Relaxed structures: F-43m ZnSe(110) on Pnma SrCO3(001)

4 cells of ZnSe(110) on 3 of SrCO3(001), with [001] along [100]; the film is strained by +4.8% and −4.0% in the plane and −1.0% along its normal. The learned potential PET-MAD placed the film on the substrate, for up to three pairs of terminations. DFT then relaxed up to 6 Å on each side of the interface, with the rest of the substrate held and the rest of the film rigid, and the same atoms of each slab alone.

The interface (30 C, 90 O, 40 Se, 30 Sr and 40 Zn atoms), relaxed in r2SCAN+rVV10:
230
Lattice="0 5.9142 0 -15.3223 0 0 0 0 53.76" pbc="T T F"
O -11.494 0.753 7.106
O -6.387 0.753 7.106
O -1.279 0.753 7.106
Sr -14.045 1.605 7.346
Sr -8.938 1.605 7.346
Sr -3.83 1.605 7.346
O -12.615 3.472 7.955
O -10.369 3.467 7.958
O -7.508 3.472 7.955
O -5.261 3.467 7.958
O -2.401 3.472 7.955
O -0.154 3.467 7.958
C -11.492 0.563 8.364
C -6.385 0.563 8.364
C -1.278 0.563 8.364
C -11.493 3.491 8.576
C -6.385 3.491 8.576
C -1.278 3.491 8.576
O -12.601 0.512 9.032
O -10.382 0.505 9.029
O -7.493 0.512 9.032
O -5.275 0.505 9.029
O -2.386 0.512 9.032
O -0.167 0.505 9.029
O -11.493 3.569 9.871
O -6.386 3.569 9.871
O -1.278 3.569 9.871
Sr -14.046 4.474 9.913
Sr -8.938 4.474 9.913
Sr -3.831 4.474 9.913
Sr -11.491 1.447 11.302
Sr -6.383 1.447 11.302
Sr -1.276 1.447 11.302
O -14.046 2.358 11.341
O -8.938 2.358 11.341
O -3.831 2.358 11.341
O -15.164 5.388 12.121
O -12.927 5.388 12.121
O -10.056 5.388 12.121
O -7.82 5.388 12.121
O -4.949 5.388 12.121
O -2.712 5.388 12.121
C -14.045 2.432 12.623
C -8.938 2.432 12.623
C -3.831 2.432 12.623
C -14.045 5.389 12.771
C -8.938 5.389 12.771
C -3.831 5.389 12.771
O -15.164 2.431 13.273
O -12.927 2.431 13.273
O -10.056 2.431 13.273
O -7.82 2.431 13.273
O -4.949 2.431 13.273
O -2.712 2.431 13.273
Sr -11.492 4.395 14.095
Sr -6.384 4.395 14.095
Sr -1.277 4.395 14.095
O -14.045 5.327 14.06
O -8.938 5.327 14.06
O -3.831 5.327 14.06
O -11.492 0.587 15.537
O -6.384 0.587 15.537
O -1.277 0.587 15.537
Sr -14.045 1.519 15.502
Sr -8.938 1.519 15.502
Sr -3.831 1.519 15.502
O -12.61 3.483 16.325
O -10.373 3.483 16.325
O -7.503 3.483 16.325
O -5.266 3.483 16.325
O -2.395 3.483 16.325
O -0.158 3.483 16.325
C -11.492 0.525 16.826
C -6.384 0.525 16.826
C -1.277 0.525 16.826
C -11.492 3.482 16.975
C -6.384 3.482 16.975
C -1.277 3.482 16.975
O -12.61 0.526 17.477
O -10.373 0.526 17.477
O -7.503 0.526 17.477
O -5.266 0.526 17.477
O -2.395 0.526 17.477
O -0.158 0.526 17.477
O -11.492 3.544 18.264
O -6.384 3.544 18.264
O -1.277 3.544 18.264
Sr -14.045 4.476 18.299
Sr -8.938 4.476 18.299
Sr -3.831 4.476 18.299
Sr -11.492 1.438 19.706
Sr -6.384 1.438 19.706
Sr -1.277 1.438 19.706
O -14.045 2.37 19.741
O -8.938 2.37 19.741
O -3.831 2.37 19.741
O -15.164 5.388 20.528
O -12.927 5.388 20.528
O -10.056 5.388 20.528
O -7.82 5.388 20.528
O -4.949 5.388 20.528
O -2.712 5.388 20.528
C -14.045 2.432 21.03
C -8.938 2.432 21.03
C -3.831 2.432 21.03
C -14.045 5.389 21.178
C -8.938 5.389 21.178
C -3.831 5.389 21.178
O -15.164 2.431 21.68
O -12.927 2.431 21.68
O -10.056 2.431 21.68
O -7.82 2.431 21.68
O -4.949 2.431 21.68
O -2.712 2.431 21.68
Sr -11.485 4.39 22.497
Sr -6.385 4.378 22.51
Sr -1.284 4.39 22.497
O -14.046 5.291 22.463
O -8.942 5.287 22.457
O -3.826 5.286 22.457
O -11.561 0.724 23.658
O -1.211 0.723 23.658
O -6.386 0.638 23.823
Sr -8.944 1.463 23.894
Sr -3.827 1.463 23.894
Sr -14.047 1.582 23.887
O -7.502 3.438 24.736
O -5.27 3.437 24.737
C -11.49 0.314 24.888
C -1.281 0.314 24.888
O -12.412 3.411 24.879
O -0.36 3.411 24.879
C -6.386 0.497 25.114
O -10.392 5.706 25.287
O -2.379 5.706 25.288
C -6.386 3.445 25.395
O -12.514 0.441 25.644
O -0.257 0.44 25.644
O -10.362 2.829 25.572
O -2.41 2.828 25.574
O -7.51 0.441 25.727
O -5.261 0.441 25.728
C -11.561 3.158 25.816
C -1.211 3.158 25.817
Sr -14.047 4.666 26.488
Sr -8.799 4.519 26.646
Sr -3.973 4.519 26.647
O -6.386 3.548 26.67
O -11.961 3.335 27.057
O -0.809 3.335 27.057
Se -10.177 0.655 28.658
Se -2.595 0.656 28.659
Se -14.047 0.839 28.741
Zn -12.043 2.17 28.67
Zn -0.729 2.17 28.67
Se -6.387 0.543 28.751
Zn -8.259 1.786 29.398
Zn -4.515 1.786 29.398
Se -12.157 3.707 30.635
Se -0.614 3.707 30.635
Zn -14.046 5.295 30.666
Zn -10.318 5.256 30.692
Zn -2.453 5.257 30.691
Se -8.342 3.725 30.76
Se -4.429 3.726 30.76
Zn -6.385 5.171 30.781
Zn -12.155 2.298 32.648
Zn -0.617 2.298 32.648
Se -14.047 0.756 32.7
Se -10.243 0.753 32.694
Se -6.386 0.757 32.721
Se -2.529 0.753 32.694
Zn -8.328 2.241 32.737
Zn -4.444 2.241 32.738
Se -12.132 3.711 34.666
Se -8.301 3.711 34.666
Se -4.471 3.711 34.666
Se -0.64 3.711 34.666
Zn -14.047 5.219 34.666
Zn -10.217 5.219 34.666
Zn -6.386 5.219 34.666
Zn -2.556 5.219 34.666
Se -14.047 0.754 36.642
Se -10.217 0.754 36.642
Se -6.386 0.754 36.642
Se -2.555 0.754 36.642
Zn -12.132 2.262 36.642
Zn -8.302 2.262 36.642
Zn -4.471 2.262 36.642
Zn -0.64 2.262 36.642
Se -12.132 3.711 38.617
Se -8.301 3.711 38.617
Se -4.471 3.711 38.617
Se -0.64 3.711 38.617
Zn -14.047 5.219 38.617
Zn -10.217 5.219 38.617
Zn -6.386 5.219 38.617
Zn -2.556 5.219 38.617
Se -14.047 0.754 40.592
Se -10.217 0.754 40.592
Se -6.386 0.754 40.592
Se -2.555 0.754 40.592
Zn -12.132 2.262 40.592
Zn -8.302 2.262 40.592
Zn -4.471 2.262 40.592
Zn -0.64 2.262 40.592
Zn -14.046 5.209 42.537
Zn -10.216 5.209 42.537
Zn -6.385 5.209 42.537
Zn -2.555 5.209 42.537
Se -12.132 3.694 42.582
Se -8.301 3.694 42.582
Se -4.471 3.694 42.582
Se -0.64 3.694 42.582
Se -14.048 0.762 44.515
Se -10.218 0.762 44.515
Se -6.387 0.762 44.515
Se -2.557 0.762 44.515
Zn -12.132 2.278 44.625
Zn -8.301 2.278 44.625
Zn -4.47 2.278 44.625
Zn -0.64 2.278 44.625
Zn -14.051 4.807 45.994
Zn -10.221 4.807 45.994
Zn -6.39 4.807 45.994
Zn -2.56 4.807 45.994
Se -12.135 3.607 46.655
Se -8.304 3.607 46.655
Se -4.474 3.607 46.655
Se -0.643 3.607 46.655

The strained slab of F-43m ZnSe(110) alone (40 Se and 40 Zn atoms), relaxed in r2SCAN+rVV10:
80
Lattice="0 5.9142 0 -15.3223 0 0 0 0 32" pbc="T T F"
Se -14.052 0.64 6.974
Se -10.221 0.64 6.974
Se -6.39 0.64 6.974
Se -2.56 0.64 6.974
Zn -12.138 1.843 7.633
Zn -8.307 1.842 7.633
Zn -4.476 1.843 7.633
Zn -0.646 1.843 7.633
Zn -14.046 5.228 9.006
Zn -10.216 5.227 9.006
Zn -6.385 5.227 9.006
Zn -2.555 5.227 9.006
Se -12.134 3.713 9.114
Se -8.303 3.712 9.114
Se -4.472 3.712 9.114
Se -0.641 3.712 9.114
Se -14.048 0.734 11.047
Se -10.218 0.733 11.047
Se -6.387 0.733 11.047
Se -2.556 0.733 11.047
Zn -12.131 2.247 11.092
Zn -8.3 2.247 11.092
Zn -4.47 2.247 11.092
Zn -0.639 2.247 11.092
Se -12.133 3.71 13.037
Se -8.303 3.71 13.037
Se -4.472 3.71 13.037
Se -0.642 3.71 13.037
Zn -14.049 5.218 13.037
Zn -10.218 5.218 13.037
Zn -6.388 5.218 13.037
Zn -2.557 5.218 13.037
Se -14.049 0.753 15.012
Se -10.218 0.753 15.012
Se -6.388 0.753 15.012
Se -2.557 0.753 15.012
Zn -12.134 2.261 15.012
Zn -8.303 2.261 15.012
Zn -4.472 2.261 15.012
Zn -0.642 2.261 15.012
Se -12.133 3.71 16.988
Se -8.303 3.71 16.988
Se -4.472 3.71 16.988
Se -0.642 3.71 16.988
Zn -14.049 5.218 16.988
Zn -10.218 5.218 16.988
Zn -6.388 5.218 16.988
Zn -2.557 5.218 16.988
Se -14.049 0.753 18.963
Se -10.218 0.753 18.963
Se -6.388 0.753 18.963
Se -2.557 0.753 18.963
Zn -12.134 2.261 18.963
Zn -8.303 2.261 18.963
Zn -4.472 2.261 18.963
Zn -0.642 2.261 18.963
Zn -14.048 5.208 20.908
Zn -10.217 5.208 20.908
Zn -6.387 5.208 20.908
Zn -2.556 5.208 20.908
Se -12.133 3.693 20.952
Se -8.303 3.693 20.952
Se -4.472 3.693 20.952
Se -0.642 3.693 20.952
Se -14.05 0.76 22.886
Se -10.219 0.76 22.886
Se -6.389 0.76 22.886
Se -2.558 0.76 22.886
Zn -12.133 2.276 22.996
Zn -8.302 2.276 22.996
Zn -4.472 2.276 22.996
Zn -0.641 2.276 22.996
Zn -14.053 4.806 24.364
Zn -10.222 4.806 24.364
Zn -6.392 4.806 24.364
Zn -2.561 4.806 24.364
Se -12.136 3.606 25.026
Se -8.306 3.606 25.026
Se -4.475 3.606 25.026
Se -0.645 3.606 25.026
